Relaxed structures from a DFT study of an adlayer of NbCp on Si-terminated NbSi2(10-12)

They can include metastable forms and reference structures, such as a clean host or a free molecule. Learned potentials proposed many of the starting structures, and made any amorphous part.

A slab (C30H30Nb33Si60), relaxed in rev-vdW-DF2 with the first 45 atoms held:
153
Lattice="14.3393 0 0 -4.658 10.7008 0 0 0 27.5" pbc="T T F"
Si 10.837 1.617 6
Si 6.56 2.243 6.037
Si -0.275 5.184 6
Si 9.787 5.81 6.037
Si 2.952 8.751 6
Si -1.325 9.377 6.037
Si 13.782 0.504 6.487
Si 2.67 4.071 6.487
Si 5.897 7.638 6.487
Nb 8.364 0.541 6.881
Si 4.105 1.081 6.863
Nb 11.592 4.108 6.881
Si 7.332 4.648 6.863
Nb 0.479 7.674 6.881
Si 10.559 8.215 6.863
Nb 0.284 2.986 7.313
Nb 3.511 6.553 7.313
Nb 6.738 10.12 7.313
Nb 1.702 0.082 7.744
Nb 4.929 3.648 7.744
Nb 8.156 7.215 7.744
Si 9.119 3.031 7.763
Si -1.993 6.598 7.763
Si 1.234 10.165 7.763
Si 12.238 1.901 8.138
Si 1.126 5.468 8.138
Si 4.353 9.035 8.138
Si 6.803 2.023 8.588
Si 2.526 2.649 8.626
Si 10.03 5.59 8.588
Si 5.753 6.216 8.626
Si -1.082 9.157 8.588
Si 8.981 9.783 8.626
Si 9.748 0.911 9.076
Si -1.364 4.478 9.076
Si 1.863 8.045 9.076
Nb 4.331 0.947 9.47
Si 0.071 1.487 9.451
Nb 7.558 4.514 9.47
Si 3.298 5.054 9.451
Nb 10.785 8.081 9.47
Si 6.525 8.621 9.451
Nb 10.589 3.393 9.901
Nb -0.523 6.96 9.901
Nb 2.704 10.526 9.901
Nb 11.995 0.475 10.335
Nb 0.874 4.056 10.342
Si 8.292 6.998 10.305
Nb 4.102 7.614 10.315
Si -2.818 10.583 10.325
Si 5.109 3.432 10.354
Si 11.431 5.867 10.717
Si 0.349 9.431 10.721
Si 8.219 2.288 10.76
Si 2.81 2.437 11.028
Si 5.925 6.001 11.236
Si 1.726 6.61 11.214
Si 9.228 9.585 11.173
Si 12.848 3.037 11.265
Si 4.92 10.181 11.26
Si 5.725 1.349 11.71
Si 8.992 4.892 11.676
Si -2.188 8.496 11.661
Nb 6.758 8.529 11.943
Si -0.78 5.469 12.002
Nb 0.369 1.382 12.094
Si 10.414 1.807 12.082
Nb 3.542 4.885 12.051
Si 2.493 8.988 12.064
Nb 3.362 0.187 12.397
Nb 6.643 3.802 12.437
Nb 9.774 7.345 12.38
Nb 0.04 8.017 12.848
Nb 11.231 4.413 12.899
Si 12.274 0.205 12.993
Nb 8.002 0.821 12.97
Si 4.29 7.381 12.968
Si 0.987 4.025 13.067
Si 7.479 6.33 13.129
Si 2.776 2.542 13.349
Si -4.058 9.749 13.393
Si 8.904 3.288 13.623
Si -2.367 6.957 13.556
Si 1.808 6.364 13.697
Si 0.888 10.389 13.845
Si 13.101 2.816 13.876
Si 5.181 9.747 13.854
Nb 5.095 2.249 14.208
Nb -0.682 5.454 14.636
Nb 7.825 8.671 14.581
Nb 10.661 1.681 14.73
Nb 2.72 8.72 14.664
Nb 13.722 0.575 15.099
H 2.471 0.847 15.163
H 4.637 5.193 15.176
H 6.446 6.009 15.436
C 4.852 4.227 15.629
H 7.074 4.15 15.726
H 9.152 5.998 15.718
H 10.899 4.817 15.765
C 1.66 0.842 15.884
H 8.036 0.799 15.868
C 6.123 3.672 15.915
C 7.056 6.787 15.869
H 0.987 2.978 15.963
C 3.865 3.287 16.037
H 2.799 3.47 16.022
C 8.472 6.77 16.065
C 11.87 5.101 16.16
H 1.618 6.272 16.244
H 0.138 8.578 16.191
C 8.957 1.182 16.295
C 0.911 1.96 16.332
H 12.881 3.136 16.414
H -2.643 7.318 16.405
C 1.971 7.279 16.43
C 1.187 8.474 16.445
H -3.043 9.399 16.439
C 5.924 2.386 16.489
C -1.411 4.21 16.504
C -2.053 6.413 16.509
C 6.547 7.973 16.454
H 5.499 8.228 16.482
H 5.544 10.044 16.495
C 10.094 0.402 16.629
C 4.526 2.144 16.569
C 9.259 2.534 16.626
H 8.593 3.386 16.563
C -3.455 10.395 16.575
C 3.285 7.605 16.837
C 8.816 7.938 16.774
H 6.703 1.754 16.89
C 2.026 9.529 16.893
H 4.046 1.264 16.989
H 4.086 6.884 16.976
C 7.632 8.695 17.02
C 11.099 1.261 17.137
C -0.343 4.97 17.051
C -0.762 6.324 17.074
H 9.814 8.192 17.104
C 3.308 8.99 17.147
H 1.706 10.55 17.065
C 10.56 2.575 17.163
C 0.011 1.499 17.335
C 0.189 0.1 17.476
H 0.582 4.582 17.471
H -0.221 7.138 17.531
H 12.031 0.946 17.581
H 11.026 3.447 17.597
H 4.124 9.527 17.608
H 7.534 9.576 17.638
H -0.637 2.119 17.947
H 9.37 10.172 18.205

A slab (C30H30Nb33Si60), relaxed in rev-vdW-DF2 with the first 45 atoms held:
153
Lattice="14.3393 0 0 -4.658 10.7008 0 0 0 27.5" pbc="T T F"
Si 10.837 1.617 6
Si 6.56 2.243 6.037
Si -0.275 5.184 6
Si 9.787 5.81 6.037
Si 2.952 8.751 6
Si -1.325 9.377 6.037
Si 13.782 0.504 6.487
Si 2.67 4.071 6.487
Si 5.897 7.638 6.487
Nb 8.364 0.541 6.881
Si 4.105 1.081 6.863
Nb 11.592 4.108 6.881
Si 7.332 4.648 6.863
Nb 0.479 7.674 6.881
Si 10.559 8.215 6.863
Nb 0.284 2.986 7.313
Nb 3.511 6.553 7.313
Nb 6.738 10.12 7.313
Nb 1.702 0.082 7.744
Nb 4.929 3.648 7.744
Nb 8.156 7.215 7.744
Si 9.119 3.031 7.763
Si -1.993 6.598 7.763
Si 1.234 10.165 7.763
Si 12.238 1.901 8.138
Si 1.126 5.468 8.138
Si 4.353 9.035 8.138
Si 6.803 2.023 8.588
Si 2.526 2.649 8.626
Si 10.03 5.59 8.588
Si 5.753 6.216 8.626
Si -1.082 9.157 8.588
Si 8.981 9.783 8.626
Si 9.748 0.911 9.076
Si -1.364 4.478 9.076
Si 1.863 8.045 9.076
Nb 4.331 0.947 9.47
Si 0.071 1.487 9.451
Nb 7.558 4.514 9.47
Si 3.298 5.054 9.451
Nb 10.785 8.081 9.47
Si 6.525 8.621 9.451
Nb 10.589 3.393 9.901
Nb -0.523 6.96 9.901
Nb 2.704 10.526 9.901
Nb 11.995 0.476 10.336
Nb 0.874 4.057 10.341
Si 8.292 7 10.306
Nb 4.102 7.614 10.315
Si -2.819 10.583 10.325
Si 5.11 3.434 10.354
Si 11.431 5.867 10.716
Si 0.348 9.431 10.721
Si 8.219 2.289 10.759
Si 2.81 2.438 11.026
Si 5.927 6.005 11.237
Si 1.726 6.611 11.213
Si 9.228 9.586 11.176
Si 12.848 3.038 11.266
Si 4.92 10.182 11.261
Si 5.725 1.35 11.708
Si 8.991 4.896 11.675
Si -2.189 8.497 11.665
Nb 6.759 8.531 11.946
Si -0.781 5.471 12.002
Nb 0.37 1.384 12.094
Si 10.414 1.809 12.082
Nb 3.542 4.887 12.05
Si 2.493 8.989 12.062
Nb 3.361 0.189 12.396
Nb 6.642 3.805 12.437
Nb 9.774 7.345 12.381
Nb 0.041 8.018 12.85
Nb 11.23 4.413 12.897
Si 12.271 0.208 12.999
Nb 8.001 0.823 12.969
Si 4.291 7.386 12.967
Si 0.987 4.029 13.064
Si 7.479 6.333 13.136
Si 2.77 2.543 13.345
Si -4.052 9.752 13.393
Si 8.903 3.289 13.619
Si -2.367 6.954 13.558
Si 1.814 6.369 13.695
Si 0.886 10.394 13.844
Si 13.101 2.822 13.879
Si 5.183 9.755 13.855
Nb 5.09 2.256 14.201
Nb -0.674 5.46 14.636
Nb 7.835 8.67 14.582
Nb 10.658 1.696 14.73
Nb 2.723 8.729 14.66
Nb 13.73 0.581 15.098
H 4.666 5.216 15.132
H 2.484 0.846 15.153
H 6.455 6.023 15.477
C 4.868 4.254 15.597
H 7.088 4.152 15.692
H 9.161 6.008 15.74
H 10.906 4.853 15.774
C 1.672 0.849 15.873
H 8.043 0.796 15.883
H 1.003 2.986 15.935
C 6.132 3.687 15.889
C 7.068 6.804 15.897
C 3.87 3.331 16.017
H 2.806 3.528 15.999
C 8.485 6.785 16.084
C 11.882 5.124 16.168
H 1.643 6.275 16.246
H 0.142 8.568 16.189
C 8.963 1.189 16.305
C 0.927 1.972 16.314
H 12.871 3.145 16.408
H -2.603 7.342 16.425
C 1.987 7.285 16.427
C 1.193 8.474 16.441
H -3.029 9.413 16.45
C 5.919 2.41 16.479
C -1.409 4.218 16.503
C -2.024 6.429 16.522
C 6.567 7.998 16.472
H 5.52 8.257 16.505
H 5.571 10.064 16.509
C 10.109 0.421 16.638
C 4.517 2.187 16.563
C 9.252 2.545 16.627
H 8.576 3.389 16.565
C -3.441 10.409 16.578
C 3.299 7.624 16.831
C 8.838 7.96 16.776
H 6.69 1.772 16.886
C 2.023 9.538 16.885
H 4.027 1.318 16.994
C -0.33 4.963 17.049
H 4.107 6.911 16.969
C 7.658 8.724 17.021
C 11.106 1.294 17.139
C -0.733 6.321 17.084
H 9.839 8.214 17.097
C 3.31 9.011 17.137
H 1.693 10.556 17.054
C 10.554 2.603 17.159
C 0.03 1.522 17.325
C 0.208 0.125 17.479
H 0.592 4.563 17.465
H -0.181 7.125 17.545
H 12.044 0.991 17.581
H 11.011 3.482 17.588
H 4.122 9.557 17.594
H 7.565 9.612 17.631
H -0.613 2.148 17.934
H 9.393 10.204 18.217

A slab (C30H30Nb33Si60), relaxed in rev-vdW-DF2 with the first 45 atoms held:
153
Lattice="14.3393 0 0 -4.658 10.7008 0 0 0 27.5" pbc="T T F"
Si 10.837 1.617 6
Si 6.56 2.243 6.037
Si -0.275 5.184 6
Si 9.787 5.81 6.037
Si 2.952 8.751 6
Si -1.325 9.377 6.037
Si 13.782 0.504 6.487
Si 2.67 4.071 6.487
Si 5.897 7.638 6.487
Nb 8.364 0.541 6.881
Si 4.105 1.081 6.863
Nb 11.592 4.108 6.881
Si 7.332 4.648 6.863
Nb 0.479 7.674 6.881
Si 10.559 8.215 6.863
Nb 0.284 2.986 7.313
Nb 3.511 6.553 7.313
Nb 6.738 10.12 7.313
Nb 1.702 0.082 7.744
Nb 4.929 3.648 7.744
Nb 8.156 7.215 7.744
Si 9.119 3.031 7.763
Si -1.993 6.598 7.763
Si 1.234 10.165 7.763
Si 12.238 1.901 8.138
Si 1.126 5.468 8.138
Si 4.353 9.035 8.138
Si 6.803 2.023 8.588
Si 2.526 2.649 8.626
Si 10.03 5.59 8.588
Si 5.753 6.216 8.626
Si -1.082 9.157 8.588
Si 8.981 9.783 8.626
Si 9.748 0.911 9.076
Si -1.364 4.478 9.076
Si 1.863 8.045 9.076
Nb 4.331 0.947 9.47
Si 0.071 1.487 9.451
Nb 7.558 4.514 9.47
Si 3.298 5.054 9.451
Nb 10.785 8.081 9.47
Si 6.525 8.621 9.451
Nb 10.589 3.393 9.901
Nb -0.523 6.96 9.901
Nb 2.704 10.526 9.901
Nb 11.994 0.477 10.334
Nb 0.873 4.057 10.342
Si 8.291 6.999 10.306
Nb 4.102 7.614 10.316
Si -2.82 10.583 10.325
Si 5.109 3.433 10.354
Si 11.429 5.867 10.716
Si 0.348 9.432 10.72
Si 8.218 2.289 10.76
Si 2.81 2.439 11.028
Si 5.925 6.003 11.238
Si 1.725 6.611 11.215
Si 9.227 9.586 11.171
Si 12.847 3.039 11.266
Si 4.919 10.182 11.26
Si 5.723 1.35 11.712
Si 8.99 4.895 11.675
Si -2.188 8.498 11.66
Nb 6.757 8.531 11.942
Si -0.782 5.472 12.003
Nb 0.367 1.383 12.094
Si 10.413 1.809 12.084
Nb 3.541 4.886 12.052
Si 2.492 8.989 12.062
Nb 3.361 0.189 12.395
Nb 6.641 3.804 12.437
Nb 9.77 7.348 12.382
Nb 0.039 8.02 12.849
Nb 11.228 4.417 12.899
Si 12.27 0.212 12.987
Nb 8.002 0.821 12.972
Si 4.285 7.383 12.97
Si 0.983 4.028 13.066
Si 7.477 6.333 13.134
Si 2.764 2.538 13.348
Si -4.08 9.75 13.4
Si 8.902 3.292 13.618
Si -2.37 6.963 13.558
Si 1.807 6.366 13.699
Si 0.885 10.401 13.839
Si 13.096 2.821 13.875
Si 5.175 9.744 13.862
Nb 5.082 2.261 14.207
Nb -0.685 5.458 14.636
Nb 7.792 8.693 14.591
Nb 10.656 1.685 14.734
Nb 2.707 8.727 14.661
Nb 13.704 0.584 15.101
H 2.453 0.84 15.174
H 4.601 5.208 15.16
H 6.386 6.053 15.444
C 4.821 4.246 15.617
H 7.042 4.186 15.716
H 9.092 6.011 15.736
H 10.882 4.868 15.755
C 1.64 0.844 15.893
H 8.013 0.816 15.855
C 6.095 3.7 15.907
C 7.003 6.822 15.882
H 0.972 2.982 15.951
C 3.84 3.303 16.029
H 2.773 3.48 16.012
C 8.419 6.79 16.08
H 0.101 8.544 16.146
C 11.857 5.132 16.154
C 8.931 1.206 16.284
C 0.893 1.968 16.328
H 1.632 6.274 16.255
H 12.835 3.148 16.399
C 1.959 7.29 16.431
H -2.618 7.351 16.416
C 1.149 8.469 16.416
C 5.904 2.416 16.488
H 8.558 3.412 16.517
C -1.44 4.22 16.496
C -2.044 6.434 16.515
C 6.507 8.014 16.465
H 5.462 8.279 16.495
H -3.076 9.406 16.466
H 5.517 10.074 16.529
C 10.065 0.434 16.645
C 4.507 2.166 16.567
C 9.225 2.563 16.6
C -3.483 10.404 16.592
C 8.777 7.956 16.786
H 6.685 1.79 16.895
C 3.258 7.651 16.856
C 1.957 9.549 16.864
H 4.031 1.286 16.992
H 4.07 6.949 17.021
C 7.6 8.726 17.028
H 1.612 10.565 17.011
C -0.362 4.958 17.053
C -0.759 6.318 17.088
H 9.778 8.2 17.114
C 3.246 9.042 17.146
C 11.06 1.302 17.156
C 10.518 2.615 17.154
C -0.015 1.519 17.331
C 0.16 0.121 17.486
H 0.555 4.553 17.475
H 11.989 0.996 17.614
H 10.976 3.495 17.581
H -0.206 7.118 17.555
H 4.043 9.604 17.61
H 7.51 9.612 17.641
H -0.661 2.146 17.935
H 9.337 10.2 18.218

A slab (C35H35Nb34Si60), relaxed in rev-vdW-DF2 with the first 45 atoms held:
164
Lattice="14.3393 0 0 -4.658 10.7008 0 0 0 27.5" pbc="T T F"
Si 10.837 1.617 6
Si 6.56 2.243 6.037
Si -0.275 5.184 6
Si 9.787 5.81 6.037
Si 2.952 8.751 6
Si -1.325 9.377 6.037
Si 13.782 0.504 6.487
Si 2.67 4.071 6.487
Si 5.897 7.638 6.487
Nb 8.364 0.541 6.881
Si 4.105 1.081 6.863
Nb 11.592 4.108 6.881
Si 7.332 4.648 6.863
Nb 0.479 7.674 6.881
Si 10.559 8.215 6.863
Nb 0.284 2.986 7.313
Nb 3.511 6.553 7.313
Nb 6.738 10.12 7.313
Nb 1.702 0.082 7.744
Nb 4.929 3.648 7.744
Nb 8.156 7.215 7.744
Si 9.119 3.031 7.763
Si -1.993 6.598 7.763
Si 1.234 10.165 7.763
Si 12.238 1.901 8.138
Si 1.126 5.468 8.138
Si 4.353 9.035 8.138
Si 6.803 2.023 8.588
Si 2.526 2.649 8.626
Si 10.03 5.59 8.588
Si 5.753 6.216 8.626
Si -1.082 9.157 8.588
Si 8.981 9.783 8.626
Si 9.748 0.911 9.076
Si -1.364 4.478 9.076
Si 1.863 8.045 9.076
Nb 4.331 0.947 9.47
Si 0.071 1.487 9.451
Nb 7.558 4.514 9.47
Si 3.298 5.054 9.451
Nb 10.785 8.081 9.47
Si 6.525 8.621 9.451
Nb 10.589 3.393 9.901
Nb -0.523 6.96 9.901
Nb 2.704 10.526 9.901
Nb 12.006 0.49 10.332
Si 5.096 3.436 10.329
Nb 0.859 4.055 10.325
Si 8.328 7.002 10.344
Nb 4.096 7.629 10.347
Si -2.812 10.585 10.306
Si 8.263 2.268 10.712
Si 11.411 5.865 10.74
Si 0.347 9.412 10.698
Si 2.816 2.47 11.001
Si 5.98 5.993 11.079
Si 4.959 10.171 11.146
Si 9.193 9.582 11.184
Si 12.809 3.037 11.283
Si 1.746 6.593 11.258
Si 5.703 1.329 11.649
Si 8.986 4.925 11.623
Si -2.147 8.491 11.663
Si -0.804 5.433 12.015
Nb 6.753 8.428 12.039
Nb 0.39 1.459 12.056
Si 10.431 1.85 12.114
Nb 3.598 4.9 12.094
Si 2.433 9.098 12.161
Nb 3.354 0.212 12.373
Nb 6.663 3.713 12.381
Nb 9.812 7.374 12.445
Nb 0.044 8.004 12.848
Nb 7.951 0.876 12.856
Si 12.255 0.167 12.989
Si 0.983 3.996 13.017
Nb 11.196 4.41 12.968
Si 4.273 7.686 13.042
Si -3.711 9.923 13.137
Si 2.825 2.548 13.305
Si 5.983 6.058 13.474
Si -2.257 6.887 13.543
Si 5.242 10.021 13.557
Si 0.935 10.351 13.733
Si 1.74 6.222 13.811
Si 13.109 2.785 13.932
Si 8.807 3.132 13.89
Nb 8.36 5.635 14.099
Nb 5.15 2.214 14.212
H 9.693 8.368 14.447
H 5.029 4.212 14.469
Nb -0.6 5.383 14.691
Nb 10.646 1.531 14.771
Nb 13.885 0.453 14.917
C 9.179 7.543 14.996
H 7.078 8.293 15.016
Nb 3.91 6.126 15.079
H 2.463 1.021 15.166
H 3.506 9.093 15.28
C 7.802 7.568 15.379
H 2.538 3.732 15.53
C 4.803 4.086 15.593
H -2.778 9.116 15.605
H 10.868 6.291 15.69
C 9.823 6.524 15.765
C 1.825 0.637 15.986
C 3.494 3.513 16.018
C 3.618 8.255 15.966
C -3.304 9.973 16.024
H 1.517 7.638 16.138
H -0.444 8.914 16.203
C 7.594 6.496 16.287
H 7.988 1.694 16.397
H 11.357 4.539 16.404
C 2.54 7.472 16.436
H -0.818 2.992 16.484
C 5.732 3.365 16.477
H 6.811 3.527 16.457
C 8.839 5.869 16.535
H 5.798 8.208 16.465
H 4.547 10.027 16.52
C 9.694 0.275 16.627
Nb 4.35 1.191 16.575
C 9.046 1.534 16.59
C -0.828 4.058 16.646
C -1.98 4.887 16.607
C 4.816 7.769 16.565
H 2.022 10.004 16.559
H 6.651 6.161 16.694
C 0.924 1.421 16.769
H 1.015 2.483 16.939
C 10.021 2.517 16.924
C 0.301 4.876 16.904
C -1.56 6.218 16.872
C 9.913 9.933 16.898
C 11.061 0.465 16.957
H 9.839 3.575 17.014
H 1.323 4.539 17.009
H -2.188 7.1 16.963
C -0.15 9.589 17.007
C -0.165 6.208 17.065
H 7.121 10.37 17.138
C 11.253 1.864 17.156
H 8.976 5.059 17.242
H 9.368 9.037 17.191
C 1.15 10.171 17.177
C 3.061 6.507 17.344
C -0.022 0.559 17.366
C 3.595 3.128 17.418
C 4.462 6.687 17.416
H 0.403 7.064 17.395
H 12.151 2.348 17.506
C 5.005 3.028 17.687
H 2.503 5.767 17.905
H 5.135 6.093 18.03
H 13.555 0.842 18.086
C -0.972 10.042 18.085
H 2.792 3.143 18.151
H -2.021 9.798 18.235
C 5.752 0.311 18.318
H 6.585 0.89 18.709
H 5.458 2.92 18.668
C 4.441 0.22 18.882
H 4.078 0.763 19.752

A slab (C35H35Nb34Si60), relaxed in rev-vdW-DF2 with the first 45 atoms held:
164
Lattice="14.3393 0 0 -4.658 10.7008 0 0 0 27.5" pbc="T T F"
Si 10.837 1.617 6
Si 6.56 2.243 6.037
Si -0.275 5.184 6
Si 9.787 5.81 6.037
Si 2.952 8.751 6
Si -1.325 9.377 6.037
Si 13.782 0.504 6.487
Si 2.67 4.071 6.487
Si 5.897 7.638 6.487
Nb 8.364 0.541 6.881
Si 4.105 1.081 6.863
Nb 11.592 4.108 6.881
Si 7.332 4.648 6.863
Nb 0.479 7.674 6.881
Si 10.559 8.215 6.863
Nb 0.284 2.986 7.313
Nb 3.511 6.553 7.313
Nb 6.738 10.12 7.313
Nb 1.702 0.082 7.744
Nb 4.929 3.648 7.744
Nb 8.156 7.215 7.744
Si 9.119 3.031 7.763
Si -1.993 6.598 7.763
Si 1.234 10.165 7.763
Si 12.238 1.901 8.138
Si 1.126 5.468 8.138
Si 4.353 9.035 8.138
Si 6.803 2.023 8.588
Si 2.526 2.649 8.626
Si 10.03 5.59 8.588
Si 5.753 6.216 8.626
Si -1.082 9.157 8.588
Si 8.981 9.783 8.626
Si 9.748 0.911 9.076
Si -1.364 4.478 9.076
Si 1.863 8.045 9.076
Nb 4.331 0.947 9.47
Si 0.071 1.487 9.451
Nb 7.558 4.514 9.47
Si 3.298 5.054 9.451
Nb 10.785 8.081 9.47
Si 6.525 8.621 9.451
Nb 10.589 3.393 9.901
Nb -0.523 6.96 9.901
Nb 2.704 10.526 9.901
Nb 12.006 0.488 10.329
Si 5.095 3.438 10.33
Nb 0.86 4.056 10.327
Si 8.326 7.002 10.338
Si -2.813 10.584 10.305
Nb 4.096 7.63 10.361
Si 8.262 2.27 10.713
Si 11.413 5.866 10.74
Si 0.349 9.409 10.703
Si 2.817 2.47 10.997
Si 5.979 5.992 11.082
Si 4.958 10.168 11.142
Si 9.195 9.59 11.184
Si 12.813 3.036 11.281
Si 1.748 6.592 11.273
Si 5.71 1.331 11.638
Si 8.988 4.928 11.622
Si -2.138 8.488 11.657
Si -0.804 5.433 12.018
Nb 6.758 8.424 12.032
Nb 0.391 1.453 12.06
Si 10.429 1.853 12.094
Nb 3.599 4.898 12.098
Si 2.441 9.093 12.166
Nb 3.358 0.209 12.368
Nb 6.666 3.722 12.378
Nb 9.81 7.384 12.427
Nb 7.954 0.885 12.864
Nb 0.049 7.997 12.857
Si 12.242 0.158 12.99
Si 0.978 3.996 13.02
Nb 11.198 4.41 12.963
Si 4.275 7.686 13.102
Si -3.699 9.903 13.135
Si 2.818 2.547 13.298
Si 6.013 6.07 13.482
Si -2.266 6.895 13.548
Si 5.234 10.003 13.541
Si 0.931 10.339 13.733
Si 1.749 6.209 13.845
Si 13.098 2.775 13.932
Si 8.805 3.163 13.878
Nb 8.4 5.665 14.102
Nb 5.148 2.192 14.186
H 5.092 4.188 14.468
H 9.464 8.49 14.537
Nb 10.609 1.526 14.728
Nb -0.62 5.36 14.695
Nb 13.895 0.451 14.905
H 2.507 0.866 15.06
Nb 3.938 6.066 15.116
C 9.067 7.627 15.102
H 6.896 8.104 15.189
H 2.59 3.719 15.523
C 7.709 7.457 15.501
C 4.855 4.026 15.586
H 3.689 9.031 15.588
H 10.905 6.538 15.675
H -2.902 9.064 15.737
C 9.841 6.644 15.781
C 1.85 0.604 15.909
C 3.544 3.443 15.989
H 7.961 0.776 16.108
C -3.354 9.985 16.098
H 1.581 7.59 16.202
C 3.72 8.133 16.198
H -0.573 8.819 16.178
H 5.335 9.659 16.348
C 8.988 0.96 16.418
C 5.775 3.254 16.441
H 6.858 3.382 16.415
H 11.253 4.624 16.36
C 7.65 6.316 16.353
H 1.936 9.796 16.445
C 10.048 0.016 16.505
Nb 4.369 1.093 16.521
H -1.025 2.943 16.525
C 8.969 5.825 16.527
C 2.582 7.362 16.534
C 1.002 1.519 16.603
H 1.117 2.59 16.605
C -0.965 4.016 16.642
C -2.066 4.913 16.577
C 9.515 2.222 16.813
H 6.758 5.861 16.764
C 4.855 7.529 16.812
H 5.866 7.905 16.832
C 11.216 0.684 16.944
H 8.948 3.143 16.873
C 0.202 4.771 16.924
C -1.573 6.218 16.857
H -2.149 7.133 16.956
C -0.23 9.489 16.966
C 9.883 10.099 16.991
C 10.883 2.057 17.144
H 1.2 4.38 17.058
C -0.185 6.128 17.077
C 1.099 10.007 17.094
H 12.125 0.172 17.225
H 9.255 4.991 17.16
C 0.037 0.782 17.319
C 3.641 3.022 17.383
C 3.008 6.293 17.369
H 0.428 6.949 17.416
H 9.295 9.268 17.379
C 4.41 6.387 17.522
H 11.528 2.819 17.558
C 5.05 2.9 17.649
H 2.388 5.541 17.837
H 13.656 1.201 18.017
H 2.838 3.043 18.117
H 5.028 5.704 18.1
C -0.993 9.984 18.071
C 5.782 0.155 18.228
H -2.046 9.793 18.26
H 6.654 0.701 18.583
H 5.505 2.771 18.626
C 4.489 0.127 18.837
H 4.18 0.692 19.714

A slab (C40H40Nb35Si60, net moment 2.2 μB), relaxed in rev-vdW-DF2 with the first 45 atoms held:
175
Lattice="14.3393 0 0 -4.658 10.7008 0 0 0 27.5" pbc="T T F"
Si 10.837 1.617 6
Si 6.56 2.243 6.037
Si -0.275 5.184 6
Si 9.787 5.81 6.037
Si 2.952 8.751 6
Si -1.325 9.377 6.037
Si 13.782 0.504 6.487
Si 2.67 4.071 6.487
Si 5.897 7.638 6.487
Nb 8.364 0.541 6.881
Si 4.105 1.081 6.863
Nb 11.592 4.108 6.881
Si 7.332 4.648 6.863
Nb 0.479 7.674 6.881
Si 10.559 8.215 6.863
Nb 0.284 2.986 7.313
Nb 3.511 6.553 7.313
Nb 6.738 10.12 7.313
Nb 1.702 0.082 7.744
Nb 4.929 3.648 7.744
Nb 8.156 7.215 7.744
Si 9.119 3.031 7.763
Si -1.993 6.598 7.763
Si 1.234 10.165 7.763
Si 12.238 1.901 8.138
Si 1.126 5.468 8.138
Si 4.353 9.035 8.138
Si 6.803 2.023 8.588
Si 2.526 2.649 8.626
Si 10.03 5.59 8.588
Si 5.753 6.216 8.626
Si -1.082 9.157 8.588
Si 8.981 9.783 8.626
Si 9.748 0.911 9.076
Si -1.364 4.478 9.076
Si 1.863 8.045 9.076
Nb 4.331 0.947 9.47
Si 0.071 1.487 9.451
Nb 7.558 4.514 9.47
Si 3.298 5.054 9.451
Nb 10.785 8.081 9.47
Si 6.525 8.621 9.451
Nb 10.589 3.393 9.901
Nb -0.523 6.96 9.901
Nb 2.704 10.526 9.901
Si 5.103 3.456 10.336
Si 8.296 7.014 10.349
Nb 4.11 7.621 10.3
Si -2.803 10.553 10.326
Nb 12.011 0.499 10.412
Nb 0.914 4.023 10.356
Si 8.2 2.3 10.712
Si 11.449 5.872 10.701
Si 0.31 9.418 10.704
Si 12.881 3.052 11.125
Si 2.824 2.417 11.171
Si 1.701 6.648 11.196
Si 9.276 9.557 11.164
Si 4.999 10.197 11.236
Si 5.985 6.021 11.258
Si 8.994 4.944 11.558
Si 5.686 1.339 11.703
Si -2.219 8.489 11.737
Nb 0.369 1.371 11.995
Nb 3.545 5.027 11.981
Si 10.294 1.914 12.121
Si -0.702 5.395 12.071
Nb 6.779 8.421 12.145
Si 2.555 8.998 12.156
Nb 9.833 7.33 12.444
Nb 3.316 0.192 12.463
Nb 6.525 3.777 12.54
Nb 11.202 4.337 12.759
Nb 0.007 7.92 12.807
Nb 7.932 0.922 12.894
Si 4.375 7.554 12.898
Si 1.412 3.588 13.043
Si 8.006 10.439 13.206
Si 12.467 2.073 13.33
Si 3.96 2.938 13.391
Si -3.854 9.992 13.465
Si 0.923 10.13 13.5
Si 8.851 3.805 13.629
Si 1.316 5.846 13.599
Si -2.227 6.537 13.564
Si 5.058 9.873 13.732
Si 7.79 6.209 13.784
Nb 5.262 5.587 14.233
Nb 5.772 1.582 14.529
Nb 2.121 1.528 14.597
H 8.82 1.302 14.917
Nb 8.851 8.434 14.976
Nb -2.445 8.517 15.025
H 2.613 4.645 15.123
Nb 10.148 5.722 15.137
H 0.559 8.303 15.068
H 3.05 7.388 15.272
H 6.137 8.331 15.374
C 7.9 1.156 15.541
H 11.804 0.169 15.563
H 13.592 1.367 15.568
H 2.816 9.63 15.584
C 3.39 5.173 15.662
H 0.236 3.862 15.785
H -1.043 6.191 15.825
H 9.406 2.697 15.932
H 11.996 3.243 15.902
C 3.535 6.595 15.872
C -0.137 8.285 15.941
C 0.215 1.635 15.993
C 0.73 2.948 16.114
H 7.348 3.29 16.117
C 6.824 8.68 16.142
C 2.828 10.571 16.149
C 7.141 2.23 16.183
C 7.421 10.001 16.186
H -0.469 10.487 16.214
C 9.838 3.59 16.347
C 4.514 4.527 16.268
H 4.63 3.453 16.352
C 11.228 3.847 16.375
C -0.95 7.139 16.365
C -0.783 9.479 16.433
C 1.186 0.747 16.554
C 4.739 6.779 16.61
H -3.581 10.377 16.586
C 1.985 2.866 16.77
C 5.335 5.528 16.841
Nb 1.322 6.619 16.767
Nb 5.085 10.454 16.788
C 6.373 0.217 16.993
C 2.283 1.512 17.026
H 5.069 7.733 17.004
C 7.642 7.815 16.958
C 6.2 1.599 17.06
H 2.588 3.698 17.085
C 9.177 4.586 17.114
H 7.478 6.761 17.121
C 8.536 9.916 17.064
C 11.43 4.997 17.159
C -1.984 7.692 17.23
H 8.112 4.649 17.307
C -1.802 9.078 17.326
H 13.736 0.063 17.447
H 6.225 5.34 17.435
H -1.933 5.361 17.443
H 3.167 1.146 17.541
C 8.676 8.595 17.518
H 1.13 10.184 17.533
C 10.158 5.474 17.604
H 5.507 2.111 17.727
H -2.672 7.156 17.86
H -2.385 9.723 17.975
H 9.437 8.264 18.22
H 8.48 2.05 18.327
H 11.175 2.018 18.336
H 9.964 6.308 18.269
C 9.104 1.188 18.548
C 10.526 1.172 18.548
H 3.451 5.414 18.569
H 3.199 8.091 18.635
C 2.519 5.959 18.696
C 2.39 7.376 18.722
H 0.985 4.32 18.79
C 1.22 5.381 18.78
C 1.003 7.685 18.829
C 0.283 6.448 18.881
H 0.557 8.674 18.891
C 3.98 10.576 18.865
C 6.277 10.553 18.874
H -0.786 6.34 19.02
C 5.124 9.739 19.041
H 7.299 10.205 18.963
H 2.944 10.29 19.003
H 5.132 8.691 19.331
